Relaxed structures from a DFT study of these cases:
- MoO2Cl2 adsorbed on a full inhibitor layer of HCOOH (bound by HCOOH + OH* → CHO2* + H2O; 4.5 per nm²) on amorphous Al2O3 with 7.2 OH per nm²
- the reaction [CHO2]* + MoO2Cl2 → Cl* + [CHO2]MoO2Cl* at a full inhibitor layer of HCOOH (bound by HCOOH + OH* → CHO2* + H2O; 4.5 per nm²) on amorphous Al2O3 with 7.2 OH per nm²
- the reaction O-H* + MoO2Cl2 → O-MoO2Cl* + HCl at a full inhibitor layer of HCOOH (bound by HCOOH + OH* → CHO2* + H2O; 4.5 per nm²) on amorphous Al2O3 with 7.2 OH per nm²
- MoO2Cl2 adsorbed on a full inhibitor layer of HCOOH (bound by HCOOH + OH* → CHO2* + H2O; 4.5 per nm²), less one molecule per cell, on amorphous Al2O3 with 7.2 OH per nm²
- the reaction [CHO2]* + MoO2Cl2 → Cl* + [CHO2]MoO2Cl* at a full inhibitor layer of HCOOH (bound by HCOOH + OH* → CHO2* + H2O; 4.5 per nm²), less one molecule per cell, on amorphous Al2O3 with 7.2 OH per nm²
- the reaction O-H* + MoO2Cl2 → O-MoO2Cl* + HCl at a full inhibitor layer of HCOOH (bound by HCOOH + OH* → CHO2* + H2O; 4.5 per nm²), less one molecule per cell, on amorphous Al2O3 with 7.2 OH per nm²

They can include metastable forms and reference structures, such as a clean host or a free molecule. Learned potentials proposed many of the starting structures, and made any amorphous part.

A slab (Al36C5Cl2H14MoO68), relaxed in r2SCAN+rVV10 with the first 52 atoms held:
126
Lattice="10.3634 0 0 -0.0736 10.699 0 0 0 27.5" pbc="T T F"
H 0.559 4.656 6
H 9.607 0.713 6.199
H 5.632 10.403 6.731
O 0.467 5.129 6.829
O 9.748 10.666 6.761
H 9.216 6.821 7.071
O 5.081 10.394 7.52
H 5.85 3.325 7.611
H 1.074 0.032 7.696
O 8.667 6.339 7.703
O 9.895 2.857 7.856
O 7.309 9.059 7.923
O 7.394 1.112 8.008
O 5.21 2.731 8.013
O 2.407 3.369 8.13
Al 9.449 4.684 8.081
Al 1.776 5.05 8.104
O 2.843 6.349 8.106
Al 8.641 10.293 8.097
O 1.708 0.529 8.281
Al 1.059 2.227 8.485
Al 5.694 1.061 8.626
O 7.882 4.029 8.639
O 9.609 8.793 8.656
Al 8.473 2.212 8.85
Al 5.698 9.097 8.78
Al 8.071 7.672 8.858
O 3.776 9.044 9.201
Al 3.864 3.176 9.336
O 0.419 4.942 9.326
O 9.387 0.712 9.424
Al 3.141 7.388 9.432
O 4.031 1.361 9.509
O 6.329 7.542 9.528
Al 2.936 10.63 9.5
O 5.972 10.427 9.972
Al 6.879 4.149 10.114
O 0.801 2.328 10.245
O 5.134 4.168 10.174
Al 10.305 8.272 10.16
O 1.593 7.613 10.329
O 9.011 7.104 10.36
O 7.605 2.534 10.503
O 2.728 4.054 10.619
Al 0.226 0.58 10.739
O 4.096 6.629 10.674
Al 0.954 4.024 10.781
O 1.936 10.629 10.955
O 7.274 5.504 11.122
Al 5.875 6.843 11.183
O 9.971 9.604 11.252
Al 4.009 4.947 11.604
Al 8.879 5.942 11.719
Al 5.946 10.124 11.651
O 10.067 4.57 11.962
Al 8.062 1.811 12.095
Al 1.983 7.264 12.062
O 6.393 8.415 12.173
O 9.788 1.318 12.264
O 4.42 10.494 12.498
O 7.015 0.491 12.557
O 2.476 5.65 12.571
O 5.233 5.963 12.616
O 4.497 3.574 12.748
O 0.271 7.456 12.666
Al 2.549 10.388 12.689
Al 10.074 9.168 12.901
O 2.74 8.515 13.036
O 2.301 1.455 13.185
O 7.604 3.122 13.159
O 8.634 5.961 13.552
O 0.871 10.235 13.558
Al 3.489 2.55 13.727
Al 5.994 3.303 13.735
Al 0.452 1.229 13.823
Al 9.712 4.377 13.814
Al 7.075 8.443 13.839
O 8.817 8.64 13.997
Al 5.187 0.157 14.11
Al 2.28 5.414 14.311
Al 5.149 6.125 14.316
O 5.024 1.874 14.443
O 0.246 2.917 14.396
Al 10.004 7.07 14.42
O 0.58 5.543 14.546
O 2.596 3.721 14.741
H 1.624 3.355 14.77
O 6.528 7.094 14.803
O 6.472 9.877 14.755
O 3.555 10.105 14.84
O 5.987 4.651 14.89
O 3.517 6.597 14.853
Al 2.793 8.341 14.89
O 9.134 1.017 15.053
Al 7.564 5.535 15.205
O 1.006 8.085 15.188
O 8.708 4.172 15.336
H 3.028 10.662 15.457
Al 7.815 10.661 15.644
O 1.617 0.96 15.742
Al 9.403 2.628 15.855
O 9.025 6.838 15.994
H 0.706 8.481 16.047
O 6.738 0.973 16.656
O 3.169 8.504 16.724
C 1.346 1.468 16.85
O 8.498 9.61 16.88
O 0.351 2.219 17.084
O 7.47 5.874 17.132
C 8.486 6.59 17.126
O 8.157 2.567 17.288
C 7.064 1.978 17.36
O 2.217 6.652 17.504
O 0.248 9.214 17.494
H 2.002 1.265 17.705
C 2.828 7.725 17.663
C 9.513 9.711 17.684
O 0.102 4.891 17.766
Cl 3.36 4.06 17.94
H 8.914 7.016 18.035
H 6.323 2.339 18.08
H 9.316 10.263 18.618
H 3.097 8.048 18.677
Mo 1.424 5.014 18.803
O 1.174 3.813 19.954
Cl 1.084 6.791 20.231

A slab (Al36C5Cl2H14MoO68), relaxed in r2SCAN+rVV10 with the first 52 atoms held:
126
Lattice="10.3634 0 0 -0.0736 10.699 0 0 0 27.5" pbc="T T F"
H 0.559 4.656 6
H 9.607 0.713 6.199
H 5.632 10.403 6.731
O 0.467 5.129 6.829
O 9.748 10.666 6.761
H 9.216 6.821 7.071
O 5.081 10.394 7.52
H 5.85 3.325 7.611
H 1.074 0.032 7.696
O 8.667 6.339 7.703
O 9.895 2.857 7.856
O 7.309 9.059 7.923
O 7.394 1.112 8.008
O 5.21 2.731 8.013
O 2.407 3.369 8.13
Al 9.449 4.684 8.081
Al 1.776 5.05 8.104
O 2.843 6.349 8.106
Al 8.641 10.293 8.097
O 1.708 0.529 8.281
Al 1.059 2.227 8.485
Al 5.694 1.061 8.626
O 7.882 4.029 8.639
O 9.609 8.793 8.656
Al 8.473 2.212 8.85
Al 5.698 9.097 8.78
Al 8.071 7.672 8.858
O 3.776 9.044 9.201
Al 3.864 3.176 9.336
O 0.419 4.942 9.326
O 9.387 0.712 9.424
Al 3.141 7.388 9.432
O 4.031 1.361 9.509
O 6.329 7.542 9.528
Al 2.936 10.63 9.5
O 5.972 10.427 9.972
Al 6.879 4.149 10.114
O 0.801 2.328 10.245
O 5.134 4.168 10.174
Al 10.305 8.272 10.16
O 1.593 7.613 10.329
O 9.011 7.104 10.36
O 7.605 2.534 10.503
O 2.728 4.054 10.619
Al 0.226 0.58 10.739
O 4.096 6.629 10.674
Al 0.954 4.024 10.781
O 1.936 10.629 10.955
O 7.274 5.504 11.122
Al 5.875 6.843 11.183
O 9.971 9.604 11.252
Al 4.009 4.947 11.604
Al 5.947 10.12 11.648
Al 8.881 5.944 11.722
O 10.067 4.571 11.963
Al 8.06 1.813 12.098
Al 1.979 7.262 12.061
O 6.402 8.416 12.173
O 9.783 1.314 12.267
O 4.421 10.492 12.485
O 6.994 0.503 12.565
O 2.475 5.649 12.571
O 5.232 5.967 12.617
O 4.492 3.578 12.747
O 0.263 7.45 12.659
Al 2.554 10.391 12.686
Al 10.079 9.166 12.902
O 2.741 8.514 13.026
O 2.301 1.459 13.175
O 7.603 3.127 13.158
O 8.632 5.962 13.558
O 0.876 10.235 13.555
Al 3.486 2.551 13.726
Al 5.99 3.304 13.731
Al 0.456 1.227 13.831
Al 9.713 4.375 13.815
Al 7.08 8.44 13.843
O 8.824 8.641 14.009
Al 5.211 0.165 14.087
Al 2.28 5.414 14.312
Al 5.146 6.127 14.318
O 5.023 1.876 14.433
O 0.245 2.917 14.395
Al 10.003 7.07 14.425
O 0.58 5.547 14.55
O 2.598 3.723 14.745
H 1.628 3.356 14.778
O 6.53 7.091 14.804
O 6.482 9.875 14.752
O 3.57 10.106 14.819
O 5.982 4.649 14.889
O 3.514 6.601 14.854
Al 2.797 8.348 14.877
O 9.146 1.005 15.061
Al 7.559 5.526 15.2
O 1.008 8.094 15.168
O 8.709 4.168 15.335
H 3.059 10.661 15.45
O 1.628 0.974 15.724
Al 7.82 10.657 15.652
Al 9.408 2.624 15.86
O 9.036 6.858 16.016
H 0.69 8.596 15.964
O 6.724 1.004 16.611
O 3.156 8.533 16.713
C 1.351 1.464 16.839
O 8.389 9.646 16.981
O 0.358 2.213 17.082
O 7.47 5.853 17.116
C 8.485 6.573 17.132
C 7.055 1.993 17.333
O 8.16 2.563 17.288
O 0.22 9.356 17.36
O 2.201 6.69 17.507
H 2.005 1.248 17.693
O 0.096 4.87 17.746
C 2.798 7.772 17.659
C 9.444 9.586 17.732
H 6.307 2.36 18.044
Cl 3.34 4.112 17.974
H 8.9 6.971 18.06
H 3.04 8.118 18.672
Mo 1.393 5.079 18.8
H 9.237 9.731 18.805
O 1.164 3.932 20.009
Cl 0.915 6.907 20.137

A slab (Al36C5Cl2H14MoO68), relaxed in r2SCAN+rVV10 with the first 52 atoms held:
126
Lattice="10.3634 0 0 -0.0736 10.699 0 0 0 27.5" pbc="T T F"
H 0.559 4.656 6
H 9.607 0.713 6.199
H 5.632 10.403 6.731
O 0.467 5.129 6.829
O 9.748 10.666 6.761
H 9.216 6.821 7.071
O 5.081 10.394 7.52
H 5.85 3.325 7.611
H 1.074 0.032 7.696
O 8.667 6.339 7.703
O 9.895 2.857 7.856
O 7.309 9.059 7.923
O 7.394 1.112 8.008
O 5.21 2.731 8.013
O 2.407 3.369 8.13
Al 9.449 4.684 8.081
Al 1.776 5.05 8.104
O 2.843 6.349 8.106
Al 8.641 10.293 8.097
O 1.708 0.529 8.281
Al 1.059 2.227 8.485
Al 5.694 1.061 8.626
O 7.882 4.029 8.639
O 9.609 8.793 8.656
Al 8.473 2.212 8.85
Al 5.698 9.097 8.78
Al 8.071 7.672 8.858
O 3.776 9.044 9.201
Al 3.864 3.176 9.336
O 0.419 4.942 9.326
O 9.387 0.712 9.424
Al 3.141 7.388 9.432
O 4.031 1.361 9.509
O 6.329 7.542 9.528
Al 2.936 10.63 9.5
O 5.972 10.427 9.972
Al 6.879 4.149 10.114
O 0.801 2.328 10.245
O 5.134 4.168 10.174
Al 10.305 8.272 10.16
O 1.593 7.613 10.329
O 9.011 7.104 10.36
O 7.605 2.534 10.503
O 2.728 4.054 10.619
Al 0.226 0.58 10.739
O 4.096 6.629 10.674
Al 0.954 4.024 10.781
O 1.936 10.629 10.955
O 7.274 5.504 11.122
Al 5.875 6.843 11.183
O 9.971 9.604 11.252
Al 4.009 4.947 11.604
Al 5.914 10.11 11.636
Al 8.881 5.941 11.717
O 10.068 4.573 11.954
Al 8.044 1.815 12.111
Al 2.003 7.277 12.067
O 6.404 8.431 12.181
O 9.759 1.292 12.277
O 4.398 10.505 12.473
O 6.889 0.548 12.595
O 2.491 5.661 12.574
O 5.24 5.971 12.617
O 0.296 7.46 12.662
Al 2.548 10.408 12.675
O 4.495 3.582 12.76
Al 10.098 9.166 12.897
O 2.752 8.539 13.039
O 2.314 1.459 13.191
O 7.608 3.141 13.158
O 8.641 5.971 13.542
O 0.885 10.238 13.549
Al 6 3.333 13.741
Al 3.504 2.542 13.753
Al 9.71 4.386 13.807
Al 0.463 1.223 13.867
Al 7.109 8.45 13.851
Al 5.343 0.209 14.003
O 8.851 8.625 13.989
Al 2.29 5.421 14.316
Al 5.16 6.141 14.318
O 0.231 2.926 14.377
Al 10.027 7.077 14.415
O 5.061 1.891 14.453
O 0.588 5.545 14.538
O 2.592 3.723 14.74
H 1.62 3.365 14.757
O 6.539 7.11 14.809
O 6.564 9.898 14.76
O 5.999 4.673 14.899
O 3.532 6.606 14.854
Al 2.841 8.358 14.888
O 3.788 10.024 14.866
O 9.111 1.038 15.069
Al 7.574 5.559 15.218
O 1.044 8.078 15.19
O 8.709 4.195 15.335
O 1.516 0.956 15.687
H 3.62 10.388 15.746
Al 7.851 10.656 15.713
Al 9.385 2.652 15.849
O 9.038 6.829 15.979
H 0.766 8.397 16.084
O 3.163 8.55 16.737
O 6.777 0.907 16.777
C 1.301 1.483 16.795
O 8.616 9.57 16.864
O 0.34 2.27 17.065
O 7.49 5.899 17.15
C 8.517 6.602 17.125
O 8.132 2.602 17.281
C 7.077 1.961 17.422
O 2.314 6.652 17.518
H 1.98 1.265 17.629
O 0.301 9.092 17.599
C 2.856 7.756 17.68
C 9.624 9.723 17.67
Cl 3.497 4.049 17.806
O 0.222 4.952 17.76
H 8.971 7.025 18.019
H 6.344 2.316 18.154
H 9.479 10.461 18.478
H 3.091 8.103 18.695
Mo 1.573 4.93 18.765
O 1.304 3.63 19.798
Cl 1.402 6.581 20.352

A slab (Al36C5Cl2H14MoO68), relaxed in r2SCAN+rVV10 with the first 52 atoms held:
126
Lattice="10.3634 0 0 -0.0736 10.699 0 0 0 27.5" pbc="T T F"
H 0.559 4.656 6
H 9.607 0.713 6.199
H 5.632 10.403 6.731
O 0.467 5.129 6.829
O 9.748 10.666 6.761
H 9.216 6.821 7.071
O 5.081 10.394 7.52
H 5.85 3.325 7.611
H 1.074 0.032 7.696
O 8.667 6.339 7.703
O 9.895 2.857 7.856
O 7.309 9.059 7.923
O 7.394 1.112 8.008
O 5.21 2.731 8.013
O 2.407 3.369 8.13
Al 9.449 4.684 8.081
Al 1.776 5.05 8.104
O 2.843 6.349 8.106
Al 8.641 10.293 8.097
O 1.708 0.529 8.281
Al 1.059 2.227 8.485
Al 5.694 1.061 8.626
O 7.882 4.029 8.639
O 9.609 8.793 8.656
Al 8.473 2.212 8.85
Al 5.698 9.097 8.78
Al 8.071 7.672 8.858
O 3.776 9.044 9.201
Al 3.864 3.176 9.336
O 0.419 4.942 9.326
O 9.387 0.712 9.424
Al 3.141 7.388 9.432
O 4.031 1.361 9.509
O 6.329 7.542 9.528
Al 2.936 10.63 9.5
O 5.972 10.427 9.972
Al 6.879 4.149 10.114
O 0.801 2.328 10.245
O 5.134 4.168 10.174
Al 10.305 8.272 10.16
O 1.593 7.613 10.329
O 9.011 7.104 10.36
O 7.605 2.534 10.503
O 2.728 4.054 10.619
Al 0.226 0.58 10.739
O 4.096 6.629 10.674
Al 0.954 4.024 10.781
O 1.936 10.629 10.955
O 7.274 5.504 11.122
Al 5.875 6.843 11.183
O 9.971 9.604 11.252
Al 4.009 4.947 11.604
Al 5.878 10.086 11.638
Al 8.874 5.953 11.7
O 10.032 4.579 11.911
Al 8.086 1.837 12.091
Al 2.004 7.226 12.09
O 6.41 8.433 12.177
O 9.766 1.272 12.267
O 6.9 0.564 12.548
O 5.289 5.947 12.587
O 0.281 7.461 12.628
O 4.519 3.565 12.739
O 2.509 5.635 12.65
Al 2.544 10.398 12.689
O 4.449 10.469 12.677
Al 10.127 9.173 12.897
O 2.732 8.547 13.047
O 7.617 3.141 13.143
O 2.368 1.428 13.181
O 8.589 6.008 13.512
O 0.893 10.248 13.58
Al 6.017 3.394 13.717
Al 3.54 2.52 13.754
Al 9.704 4.396 13.75
Al 7.135 8.475 13.832
Al 5.665 0.381 13.932
Al 0.469 1.231 13.908
O 8.867 8.63 13.982
O 0.198 2.945 14.27
Al 5.19 6.164 14.265
O 0.545 5.559 14.443
Al 9.988 7.066 14.363
O 5.138 1.941 14.468
Al 2.272 5.396 14.541
H 1.617 3.321 14.67
O 2.593 3.659 14.718
O 3.602 6.621 14.743
O 6.533 7.167 14.84
O 6.66 9.93 14.761
O 6.014 4.719 14.881
Al 2.798 8.23 14.883
O 9.142 1.031 15.051
O 0.974 8.085 15.146
Al 7.59 5.567 15.201
O 8.711 4.223 15.276
O 3.663 9.604 15.552
O 1.482 1.209 15.652
Al 9.327 2.671 15.796
Al 7.993 10.592 15.801
H 0.698 8.631 15.9
O 9.043 6.794 15.968
H 6.089 7.986 16.372
O 2.163 5.541 16.545
C 1.328 1.868 16.706
O 6.883 0.788 16.826
O 8.835 9.418 16.833
O 2.807 7.646 16.877
O 0.331 2.612 16.968
O 7.524 5.832 17.146
C 8.554 6.527 17.119
O 8.023 2.667 17.161
C 2.504 6.482 17.286
C 7.091 1.887 17.424
Mo 3.294 9.827 17.434
H 2.115 1.831 17.463
O 1.607 10.003 17.468
Cl 5.814 8.413 17.587
O 4.006 0.669 17.702
H 9.04 6.898 18.021
C 9.257 9.865 18.009
H 6.378 2.157 18.208
O 9.231 0.309 18.384
H 2.552 6.315 18.37
H 9.719 9.08 18.627
Cl 3.515 8.942 19.591

A slab (Al36C5ClH13MoO68), relaxed in r2SCAN+rVV10 with the first 52 atoms held:
124
Lattice="10.3634 0 0 -0.0736 10.699 0 0 0 27.5" pbc="T T F"
H 0.559 4.656 6
H 9.607 0.713 6.199
H 5.632 10.403 6.731
O 0.467 5.129 6.829
O 9.748 10.666 6.761
H 9.216 6.821 7.071
O 5.081 10.394 7.52
H 5.85 3.325 7.611
H 1.074 0.032 7.696
O 8.667 6.339 7.703
O 9.895 2.857 7.856
O 7.309 9.059 7.923
O 7.394 1.112 8.008
O 5.21 2.731 8.013
O 2.407 3.369 8.13
Al 9.449 4.684 8.081
Al 1.776 5.05 8.104
O 2.843 6.349 8.106
Al 8.641 10.293 8.097
O 1.708 0.529 8.281
Al 1.059 2.227 8.485
Al 5.694 1.061 8.626
O 7.882 4.029 8.639
O 9.609 8.793 8.656
Al 8.473 2.212 8.85
Al 5.698 9.097 8.78
Al 8.071 7.672 8.858
O 3.776 9.044 9.201
Al 3.864 3.176 9.336
O 0.419 4.942 9.326
O 9.387 0.712 9.424
Al 3.141 7.388 9.432
O 4.031 1.361 9.509
O 6.329 7.542 9.528
Al 2.936 10.63 9.5
O 5.972 10.427 9.972
Al 6.879 4.149 10.114
O 0.801 2.328 10.245
O 5.134 4.168 10.174
Al 10.305 8.272 10.16
O 1.593 7.613 10.329
O 9.011 7.104 10.36
O 7.605 2.534 10.503
O 2.728 4.054 10.619
Al 0.226 0.58 10.739
O 4.096 6.629 10.674
Al 0.954 4.024 10.781
O 1.936 10.629 10.955
O 7.274 5.504 11.122
Al 5.875 6.843 11.183
O 9.971 9.604 11.252
Al 4.009 4.947 11.604
Al 5.881 10.082 11.633
Al 8.876 5.947 11.699
O 10.038 4.572 11.918
Al 8.083 1.836 12.092
Al 2.001 7.227 12.086
O 6.403 8.433 12.18
O 9.768 1.277 12.269
O 6.907 0.553 12.55
O 2.498 5.632 12.646
O 5.288 5.928 12.578
O 0.278 7.462 12.632
O 4.445 10.484 12.647
O 4.501 3.559 12.746
Al 2.544 10.406 12.692
Al 10.121 9.172 12.897
O 2.723 8.557 13.031
O 7.609 3.135 13.144
O 2.359 1.424 13.243
O 8.611 6.001 13.509
O 0.883 10.249 13.585
Al 6.01 3.397 13.716
Al 3.537 2.531 13.785
Al 9.715 4.401 13.762
Al 7.12 8.472 13.846
Al 5.655 0.381 13.914
Al 0.455 1.228 13.913
O 8.859 8.647 13.992
O 0.205 2.941 14.297
Al 5.202 6.171 14.256
Al 9.982 7.06 14.362
O 5.141 1.937 14.47
Al 2.285 5.419 14.538
O 0.554 5.559 14.462
H 1.625 3.336 14.722
O 3.61 6.651 14.699
O 2.599 3.677 14.764
O 6.558 7.138 14.797
O 6.641 9.934 14.775
O 5.999 4.711 14.884
Al 2.807 8.259 14.865
O 9.134 1.035 15.042
O 0.978 8.089 15.138
Al 7.571 5.58 15.199
O 8.699 4.231 15.28
O 3.656 9.754 15.361
O 1.43 1.125 15.78
Al 9.316 2.678 15.793
Al 8.016 10.56 15.774
H 0.668 8.614 15.889
O 9.049 6.799 15.976
O 2.211 5.681 16.55
C 1.273 1.85 16.791
O 2.917 7.795 16.787
O 8.901 9.414 16.814
O 6.97 0.705 16.905
O 0.311 2.658 16.979
O 7.465 5.909 17.134
C 8.499 6.596 17.111
O 8.015 2.651 17.159
C 2.605 6.643 17.234
Mo 3.649 10.12 17.213
O 4.187 1.04 17.315
C 7.138 1.827 17.468
H 2.022 1.813 17.587
C 9.434 9.88 17.935
H 8.948 7.01 18.014
O 2.131 10.066 17.956
O 9.462 0.33 18.301
H 6.44 2.079 18.272
H 2.694 6.507 18.32
Cl 5.214 9.036 18.476
H 9.952 9.099 18.517

A slab (Al36C5H14O66), relaxed in r2SCAN+rVV10 with the first 52 atoms held:
121
Lattice="10.3634 0 0 -0.0736 10.699 0 0 0 27.5" pbc="T T F"
H 0.559 4.656 6
H 9.607 0.713 6.199
H 5.632 10.403 6.731
O 0.467 5.129 6.829
O 9.748 10.666 6.761
H 9.216 6.821 7.071
O 5.081 10.394 7.52
H 5.85 3.325 7.611
H 1.074 0.032 7.696
O 8.667 6.339 7.703
O 9.895 2.857 7.856
O 7.309 9.059 7.923
O 7.394 1.112 8.008
O 5.21 2.731 8.013
O 2.407 3.369 8.13
Al 9.449 4.684 8.081
Al 1.776 5.05 8.104
O 2.843 6.349 8.106
Al 8.641 10.293 8.097
O 1.708 0.529 8.281
Al 1.059 2.227 8.485
Al 5.694 1.061 8.626
O 7.882 4.029 8.639
O 9.609 8.793 8.656
Al 8.473 2.212 8.85
Al 5.698 9.097 8.78
Al 8.071 7.672 8.858
O 3.776 9.044 9.201
Al 3.864 3.176 9.336
O 0.419 4.942 9.326
O 9.387 0.712 9.424
Al 3.141 7.388 9.432
O 4.031 1.361 9.509
O 6.329 7.542 9.528
Al 2.936 10.63 9.5
O 5.972 10.427 9.972
Al 6.879 4.149 10.114
O 0.801 2.328 10.245
O 5.134 4.168 10.174
Al 10.305 8.272 10.16
O 1.593 7.613 10.329
O 9.011 7.104 10.36
O 7.605 2.534 10.503
O 2.728 4.054 10.619
Al 0.226 0.58 10.739
O 4.096 6.629 10.674
Al 0.954 4.024 10.781
O 1.936 10.629 10.955
O 7.274 5.504 11.122
Al 5.875 6.843 11.183
O 9.971 9.604 11.252
Al 4.009 4.947 11.604
Al 5.921 10.112 11.638
Al 8.879 5.943 11.711
O 10.059 4.572 11.943
Al 8.042 1.812 12.108
Al 1.997 7.278 12.062
O 6.405 8.431 12.183
O 9.755 1.276 12.275
O 4.408 10.506 12.471
O 6.898 0.547 12.594
O 2.483 5.659 12.562
O 5.233 5.973 12.62
O 0.287 7.465 12.656
Al 2.56 10.401 12.697
O 4.486 3.584 12.763
Al 10.087 9.174 12.901
O 2.757 8.524 13.036
O 2.304 1.455 13.208
O 7.605 3.141 13.155
O 8.633 5.969 13.533
O 0.887 10.224 13.577
Al 5.995 3.33 13.741
Al 3.492 2.548 13.754
Al 9.692 4.37 13.788
Al 0.445 1.21 13.868
Al 7.097 8.461 13.858
Al 5.324 0.213 14.019
O 8.843 8.626 13.999
O 0.217 2.914 14.337
Al 2.276 5.42 14.293
Al 5.15 6.144 14.322
Al 10.02 7.065 14.394
O 5.048 1.897 14.459
O 0.574 5.521 14.522
H 1.609 3.366 14.756
O 2.583 3.725 14.761
O 6.536 7.108 14.805
O 6.543 9.908 14.768
O 3.669 10.093 14.819
O 5.989 4.672 14.898
O 3.515 6.588 14.874
Al 2.817 8.366 14.888
O 9.139 1.004 15.086
Al 7.57 5.556 15.2
O 1.047 8.015 15.184
O 8.704 4.19 15.322
H 3.289 10.595 15.559
Al 7.877 10.611 15.748
O 1.532 1.022 15.787
Al 9.38 2.642 15.832
O 9.065 6.779 15.974
H 0.946 7.971 16.186
O 3.167 8.51 16.72
O 6.848 0.878 16.839
C 1.342 1.696 16.823
O 8.451 9.364 16.883
O 0.42 2.549 16.998
O 7.49 5.892 17.142
C 8.537 6.563 17.116
O 8.155 2.635 17.27
C 7.168 1.919 17.492
H 2.031 1.566 17.667
O 1.261 7.891 17.737
C 2.455 8.212 17.744
C 9.144 9.755 17.926
H 9.027 6.935 18.015
O 9.547 0.202 18.151
H 6.502 2.202 18.314
H 9.413 8.935 18.608
H 2.993 8.269 18.703

A slab (Al36C5H14O66), relaxed in r2SCAN+rVV10 with the first 52 atoms held:
121
Lattice="10.3634 0 0 -0.0736 10.699 0 0 0 27.5" pbc="T T F"
H 0.559 4.656 6
H 9.607 0.713 6.199
H 5.632 10.403 6.731
O 0.467 5.129 6.829
O 9.748 10.666 6.761
H 9.216 6.821 7.071
O 5.081 10.394 7.52
H 5.85 3.325 7.611
H 1.074 0.032 7.696
O 8.667 6.339 7.703
O 9.895 2.857 7.856
O 7.309 9.059 7.923
O 7.394 1.112 8.008
O 5.21 2.731 8.013
O 2.407 3.369 8.13
Al 9.449 4.684 8.081
Al 1.776 5.05 8.104
O 2.843 6.349 8.106
Al 8.641 10.293 8.097
O 1.708 0.529 8.281
Al 1.059 2.227 8.485
Al 5.694 1.061 8.626
O 7.882 4.029 8.639
O 9.609 8.793 8.656
Al 8.473 2.212 8.85
Al 5.698 9.097 8.78
Al 8.071 7.672 8.858
O 3.776 9.044 9.201
Al 3.864 3.176 9.336
O 0.419 4.942 9.326
O 9.387 0.712 9.424
Al 3.141 7.388 9.432
O 4.031 1.361 9.509
O 6.329 7.542 9.528
Al 2.936 10.63 9.5
O 5.972 10.427 9.972
Al 6.879 4.149 10.114
O 0.801 2.328 10.245
O 5.134 4.168 10.174
Al 10.305 8.272 10.16
O 1.593 7.613 10.329
O 9.011 7.104 10.36
O 7.605 2.534 10.503
O 2.728 4.054 10.619
Al 0.226 0.58 10.739
O 4.096 6.629 10.674
Al 0.954 4.024 10.781
O 1.936 10.629 10.955
O 7.274 5.504 11.122
Al 5.875 6.843 11.183
O 9.971 9.604 11.252
Al 4.009 4.947 11.604
Al 5.904 10.111 11.638
Al 8.879 5.941 11.709
O 10.061 4.573 11.94
Al 8.046 1.81 12.111
Al 2.009 7.288 12.067
O 6.405 8.436 12.187
O 9.755 1.269 12.281
O 4.398 10.513 12.494
O 6.879 0.554 12.591
O 2.494 5.667 12.565
O 5.236 5.974 12.619
O 0.301 7.466 12.652
Al 2.548 10.411 12.673
O 4.489 3.582 12.773
Al 10.097 9.173 12.899
O 2.761 8.546 13.047
O 2.322 1.443 13.226
O 7.611 3.141 13.156
O 8.64 5.973 13.528
O 0.894 10.225 13.571
Al 6.003 3.332 13.745
Al 3.511 2.533 13.774
Al 9.699 4.375 13.785
Al 0.452 1.205 13.899
Al 7.117 8.462 13.859
Al 5.381 0.21 14.013
O 8.863 8.615 13.998
O 0.218 2.92 14.33
Al 2.286 5.415 14.295
Al 5.16 6.148 14.321
Al 10.034 7.065 14.388
O 5.074 1.891 14.468
O 0.584 5.521 14.518
H 1.615 3.364 14.754
O 2.59 3.72 14.764
O 6.544 7.113 14.805
O 6.614 9.919 14.767
O 5.998 4.678 14.899
O 3.526 6.585 14.881
Al 2.845 8.359 14.899
O 3.891 9.955 14.917
O 9.142 1.015 15.093
Al 7.577 5.566 15.202
O 1.065 8.014 15.177
O 8.709 4.201 15.319
O 1.464 1.013 15.757
Al 9.375 2.655 15.83
Al 7.914 10.607 15.774
H 3.865 10.2 15.852
O 9.077 6.782 15.968
H 0.94 7.98 16.173
C 1.305 1.678 16.799
O 3.133 8.501 16.766
O 6.862 0.85 16.869
O 8.496 9.361 16.907
O 0.409 2.559 16.997
O 7.508 5.901 17.146
C 8.558 6.567 17.114
O 8.133 2.642 17.257
C 7.162 1.911 17.499
H 1.999 1.516 17.635
O 1.205 7.896 17.745
C 2.396 8.218 17.778
H 9.059 6.936 18.008
C 9.144 9.767 17.973
O 9.528 0.22 18.199
H 6.491 2.2 18.315
H 2.912 8.289 18.749
H 9.39 8.955 18.673
